Relaxed structures: Y3Ge5 on InGaAs2(001)

The contact is strained to fit the semiconductor's face, in one or more orientations, and the learned potential PET-MAD chose the terminations. DFT then relaxed each cell, with the semiconductor's middle held.

A periodic cell with two interfaces (As54Ga24Ge40In24Y33), relaxed in r2SCAN:
175
Lattice="0 8.3083 0 -12.4624 0 0 -6.0049 2.1092 41.5909" pbc="T T T"
As -10.385 0 0
As -6.231 0 0
As -2.077 0 0
As -10.385 4.154 0
As -6.231 4.154 0
As -2.077 4.154 0
In -10.385 2.077 1.597
In -6.231 2.077 1.597
In -2.077 2.077 1.597
In -10.385 6.231 1.597
In -6.231 6.231 1.597
In -2.077 6.231 1.597
As -12.462 2.077 3.195
As -8.308 2.077 3.195
As -4.154 2.077 3.195
As -12.462 6.231 3.195
As -8.308 6.231 3.195
As -4.154 6.231 3.195
Ga -12.462 4.154 4.557
Ga -8.308 4.154 4.557
Ga -4.154 4.154 4.557
Ga -12.462 8.308 4.557
Ga -8.308 8.308 4.557
Ga -4.154 8.308 4.557
As -10.374 4.14 5.913
As -2.09 4.167 5.858
As -10.375 8.274 5.921
As -6.228 8.301 5.919
As -2.082 8.276 5.918
As -6.23 4.211 5.971
In -1.993 2.107 7.438
In -10.409 2.051 7.516
In -6.207 2.079 7.513
In -2.116 6.171 7.528
In -10.379 6.195 7.554
In -6.226 6.3 7.639
As -12.468 2.131 9.104
As -4.037 2.106 9.124
As -12.492 6.185 9.071
As -8.325 2.025 9.182
As -8.34 6.243 9.216
As -4.118 6.309 9.223
Ga -12.992 8.3 10.297
Ga -3.056 8.317 10.457
Ga -12.434 4.185 10.585
Ga -8.327 4.154 10.618
Ga -4.037 4.216 10.603
Ga -9.091 8.239 10.608
Y -6.087 1.221 10.949
As -6.171 3.985 11.94
As -11.164 8.329 11.923
As -10.371 4.18 11.972
As -2.001 4.2 12
As -4.063 8.402 12.756
As -7.94 8.392 12.859
Y -10.166 1.996 13.845
Y -10.169 6.387 13.847
Y -2.177 2.057 13.992
Y -6.113 6.344 13.988
Y -2.187 6.377 13.973
Y -6.121 2.097 14.259
Ge -12.382 4.211 14.637
Ge -8.177 4.22 14.731
Ge -4.129 4.229 14.773
Ge -12.531 8.359 14.769
Ge -4.554 8.338 15.614
Ge -7.554 8.322 15.694
Ge -14.472 4.216 16.209
Ge -10.31 4.199 16.169
Ge -10.236 8.347 16.192
Ge -14.524 8.359 16.356
Ge -6.177 4.229 16.461
Y -12.398 2.142 17.196
Y -12.398 6.269 17.2
Y -8.36 2.167 17.421
Y -4.003 2.186 17.444
Y -8.344 6.218 17.425
Y -4.018 6.217 17.444
Ge -6.173 8.357 18.133
Ge -10.696 4.204 18.729
Ge -10.844 8.357 18.71
Ge -14.078 4.204 18.755
Ge -13.776 8.355 18.853
Ge -8.11 4.196 19.538
Ge -4.214 4.2 19.555
Ge -3.967 8.349 19.608
Ge -8.321 8.348 19.651
Y -6.166 2.098 20.595
Y -6.16 6.297 20.61
Y -14.64 2.145 20.795
Y -10.16 2.132 20.798
Y -14.638 6.256 20.807
Y -10.16 6.266 20.802
Ge -12.392 4.192 21.375
Ge -12.375 8.353 21.532
Ge -7.864 4.199 22.073
Ge -4.516 4.198 22.086
Ge -4.625 8.356 22.123
Ge -7.654 8.351 22.188
Ge -14.53 8.365 22.907
Ge -14.462 4.195 22.951
Ge -10.338 4.201 22.987
Ge -10.236 8.354 22.956
Y -12.375 2.119 23.988
Y -12.389 6.278 23.992
Y -8.336 2.132 24.229
Y -3.983 2.125 24.201
Y -8.335 6.268 24.238
Y -3.982 6.275 24.198
Ge -6.152 4.192 24.862
Ge -6.161 8.364 24.9
Ge -14.189 4.163 25.417
Ge -14.239 8.387 25.383
Ge -10.555 4.203 25.484
Ge -10.513 8.35 25.456
Ge -8.178 4.202 26.596
Ge -4.141 4.181 26.577
Ge -8.184 8.35 26.603
Ge -4.125 8.376 26.586
Y -14.511 6.283 27.337
Y -6.168 2.128 27.377
Y -6.093 6.273 27.399
Y -14.42 2.118 27.547
Y -10.398 2.12 27.574
Y -10.356 6.278 27.627
As -12.472 4.29 28.64
As -12.476 8.266 28.632
As -8.157 6.264 29.495
As -16.435 2.119 29.599
As -8.34 2.115 29.604
As -16.304 6.271 29.618
Y -13.598 6.274 30.584
Y -6.159 2.115 31.175
In -12.121 3.481 31.175
In -8.382 4.358 31.161
In -8.378 8.175 31.159
In -12.121 9.062 31.175
In -16.305 4.248 31.256
In -16.303 8.294 31.256
As -14.205 4.231 32.84
As -14.204 8.304 32.841
As -10.256 4.21 32.934
As -6.066 4.241 32.89
As -10.255 8.324 32.931
As -6.064 8.295 32.889
Ga -14.26 2.113 34.244
Ga -10.119 2.112 34.264
Ga -14.291 6.267 34.297
Ga -10.233 6.267 34.285
Ga -5.984 2.112 34.364
Ga -6.044 6.267 34.361
As -16.34 2.11 35.637
As -12.207 2.11 35.645
As -16.397 6.264 35.642
As -8.071 2.11 35.672
As -12.253 6.264 35.693
As -8.14 6.264 35.655
In -16.39 4.186 37.268
In -12.236 4.186 37.268
In -8.082 4.186 37.268
In -16.39 8.34 37.268
In -12.236 8.34 37.268
In -8.082 8.34 37.268
As -14.313 4.186 38.865
As -10.159 4.186 38.865
As -6.005 4.186 38.865
As -14.313 8.34 38.865
As -10.159 8.34 38.865
As -6.005 8.34 38.865
Ga -14.313 2.109 40.228
Ga -10.159 2.109 40.228
Ga -6.005 2.109 40.228
Ga -14.313 6.263 40.228
Ga -10.159 6.263 40.228
Ga -6.005 6.263 40.228

A periodic cell with two interfaces (As54Ga24Ge39In24Y32), relaxed in r2SCAN:
173
Lattice="8.3083 0 0 0 12.4624 0 -3.7675 2.0649 40.7226" pbc="T T T"
As 2.077 0 0
As 6.231 0 0
As 2.077 4.154 0
As 6.231 4.154 0
As 2.077 8.308 0
As 6.231 8.308 0
In 2.077 2.077 1.597
In 6.231 2.077 1.597
In 2.077 6.231 1.597
In 6.231 6.231 1.597
In 2.077 10.385 1.597
In 6.231 10.385 1.597
As 0 2.077 3.195
As 4.154 2.077 3.195
As 0 6.231 3.195
As 4.154 6.231 3.195
As 0 10.385 3.195
As 4.154 10.385 3.195
Ga 0 4.154 4.557
Ga 4.154 4.154 4.557
Ga 0 8.308 4.557
Ga 4.154 8.308 4.557
Ga 0 12.462 4.557
Ga 4.154 12.462 4.557
As 2.071 4.137 5.945
As 2.062 8.326 5.927
As 6.246 8.364 5.906
As 6.246 12.403 5.92
As 2.065 12.462 5.92
As 6.223 4.164 5.962
In 6.19 1.998 7.486
In 1.988 6.242 7.509
In 6.172 6.331 7.498
In 2.069 10.404 7.539
In 2.001 2.046 7.551
In 6.245 10.372 7.601
As 4.105 1.92 9.112
As 4.062 6.358 9.098
As -0.054 2.165 9.242
As -0.047 6.155 9.211
As 0.026 10.404 9.197
As 4.138 10.358 9.163
Y 5.378 4.155 10.103
Ga 0.115 8.28 10.522
Ga 4.036 8.322 10.54
Ga 4.297 12.396 10.511
Ga -0.091 12.505 10.574
Ga 0.627 4.17 10.727
Ga 2.893 4.161 11.818
As 6.287 8.267 11.957
As 2.186 12.477 12.013
As 2.081 8.263 12.125
As 6.242 12.452 12.121
As 6.867 4.143 12.36
Y 4.504 10.328 13.31
Y 0.332 10.375 13.307
Y 4.479 2.05 13.467
Y 0.532 2.137 13.476
Y 4.711 6.096 13.504
Y 0.352 6.216 13.468
As 2.466 4.249 14.281
Ge 6.633 8.238 14.488
Ge 2.481 12.375 14.527
Ge 6.637 3.863 14.797
Ge 6.648 1.206 15.207
Ge 2.492 6.862 15.337
Ge 2.426 9.803 15.358
Ge 6.582 10.752 15.383
Ge 2.474 2.033 15.912
Ge 6.642 6.161 15.996
Y 4.48 4.143 16.739
Y 4.583 8.302 16.742
Y 0.392 12.389 16.748
Y 0.443 4.131 16.753
Y 0.37 8.28 16.783
Y 4.565 12.419 16.795
Ge 6.63 2.096 17.727
Ge 2.47 6.054 17.817
Ge 2.485 10.493 17.82
Ge 6.639 10.298 17.867
Ge 2.468 3.414 18.738
Ge 2.456 13.045 18.736
Ge -1.699 4.641 18.77
Ge -1.698 7.782 18.827
Ge 2.459 8.279 19.004
Ge -1.697 12.442 19.285
Y 0.312 2.024 20.131
Y 4.612 2.023 20.13
Y 0.42 10.375 20.076
Y 4.518 10.362 20.076
Y 0.421 6.228 20.151
Y 4.499 6.227 20.152
Ge 2.462 4.125 21.213
Ge 2.466 12.178 21.227
Ge -1.691 4.061 21.274
Ge -1.687 8.554 21.273
Ge 2.471 8.722 21.46
Ge -1.689 11.238 21.937
Ge -1.696 1.732 22.359
Ge 2.456 1.95 22.364
Ge -1.696 6.268 22.428
Ge 2.455 6.386 22.35
Ge 2.457 10.424 23.429
Y 0.378 4.125 23.523
Y 4.539 4.123 23.522
Y 0.297 8.291 23.545
Y 4.627 8.286 23.544
Y 0.364 12.511 23.575
Y 4.557 12.509 23.571
Ge -1.695 10.401 24.538
Ge 2.465 2.286 24.817
Ge 2.459 6.015 24.797
Ge -1.691 2.278 24.901
Ge -1.693 6.011 24.948
Ge 2.465 8.611 25.489
Ge 2.462 12.177 25.544
Ge -1.689 8.335 26.105
Ge -1.693 12.427 26.109
Y 0.448 10.386 26.882
Y 4.478 10.385 26.882
Y 4.376 6.457 27.047
Y 0.529 1.866 27.068
Y 4.396 1.87 27.069
Y 0.547 6.449 27.05
As 2.463 4.149 27.725
As 2.461 8.459 28.248
As 2.465 12.334 28.276
As -1.693 6.172 28.838
As -1.692 10.369 28.845
As -1.691 2.108 28.867
In 2.464 4.163 30.421
In -1.69 8.287 30.389
In -1.689 12.447 30.397
In -1.69 4.152 30.475
Y 2.466 10.399 30.54
In 2.465 7.04 30.594
In 2.465 13.748 30.614
As 0.45 8.358 31.993
As 4.478 8.359 31.993
As 0.454 12.386 31.996
As 4.475 12.387 31.996
As 0.385 4.147 32.089
As 4.542 4.148 32.089
Ga 0.392 2.042 33.417
Ga 4.536 2.042 33.418
Ga 0.392 6.248 33.421
Ga 4.536 6.248 33.42
Ga 0.38 10.373 33.455
Ga 4.548 10.373 33.455
As -1.69 2.045 34.79
As 2.464 2.055 34.803
As -1.69 6.241 34.792
As 2.464 6.23 34.805
As -1.69 10.373 34.812
As 2.464 10.372 34.819
In -1.69 4.142 36.4
In 2.464 4.142 36.4
In -1.69 8.296 36.4
In 2.464 8.296 36.4
In -1.69 12.45 36.4
In 2.464 12.45 36.4
As 0.387 4.142 37.997
As 4.541 4.142 37.997
As 0.387 8.296 37.997
As 4.541 8.296 37.997
As 0.387 12.45 37.997
As 4.541 12.45 37.997
Ga 0.387 2.065 39.36
Ga 4.541 2.065 39.36
Ga 0.387 6.219 39.36
Ga 4.541 6.219 39.36
Ga 0.387 10.373 39.36
Ga 4.541 10.373 39.36
